Relaxed surfaces of SiZrAs (P4/nmm)

Miller indices refer to the conventional cell with roughly a = 3.7 Å, c = 8.0 Å. A slab's termination, or an adsorbate's site, needn't be the most stable one. Unless it was free, the lattice is the bulk crystal's, which may come from another functional.

A (001) slab (4 As, 4 Si and 4 Zr atoms), relaxed in r2SCAN:
12
Lattice="3.618 0 0 0 3.618 0 0 0 29.7087" pbc="T T F"
As 2.713 2.713 7.637
Zr 0.904 0.904 8.501
Si 2.713 0.904 10.711
Si 0.904 2.713 10.711
Zr 2.713 2.713 12.892
As 0.904 0.904 13.871
As 2.713 2.713 15.837
Zr 0.904 0.904 16.817
Si 2.713 0.904 18.998
Si 0.904 2.713 18.998
Zr 2.713 2.713 21.207
As 0.904 0.904 22.072

A (001) slab with H added as an adsorbate (16 As, 1 H, 16 Si and 16 Zr atoms), relaxed in r2SCAN with the first 24 atoms held:
49
Lattice="7.2359 0 0 0 7.2359 0 0 0 29.7087" pbc="T T F"
As 2.713 2.713 6.387
As 6.331 2.713 6.387
As 2.713 6.331 6.387
As 6.331 6.331 6.387
Zr 0.904 0.904 7.251
Zr 4.522 0.904 7.251
Zr 0.904 4.522 7.251
Zr 4.522 4.522 7.251
Si 2.713 0.904 9.461
Si 6.331 0.904 9.461
Si 0.904 2.713 9.461
Si 4.522 2.713 9.461
Si 2.713 4.522 9.461
Si 6.331 4.522 9.461
Si 0.904 6.331 9.461
Si 4.522 6.331 9.461
Zr 2.713 2.713 11.642
Zr 6.331 2.713 11.642
Zr 2.713 6.331 11.642
Zr 6.331 6.331 11.642
As 0.904 0.904 12.621
As 4.522 0.904 12.621
As 0.904 4.522 12.621
As 4.522 4.522 12.621
As 2.715 2.715 14.567
As 6.33 2.715 14.567
As 2.715 6.33 14.567
As 6.33 6.33 14.567
Zr 0.904 0.904 15.562
Zr 4.522 0.904 15.572
Zr 0.904 4.522 15.572
Zr 4.522 4.522 15.562
Si 4.522 2.721 17.749
Si 2.721 4.522 17.749
Si 6.323 4.522 17.749
Si 4.522 6.323 17.749
Si 2.699 0.904 17.755
Si 6.345 0.904 17.755
Si 0.904 2.699 17.755
Si 0.904 6.345 17.755
Zr 2.727 2.727 19.963
Zr 6.318 2.727 19.963
Zr 2.727 6.318 19.963
Zr 6.318 6.318 19.963
As 4.522 0.904 20.803
As 0.904 4.522 20.803
As 4.522 4.522 20.856
As 0.904 0.904 21.019
H 0.904 0.904 22.526
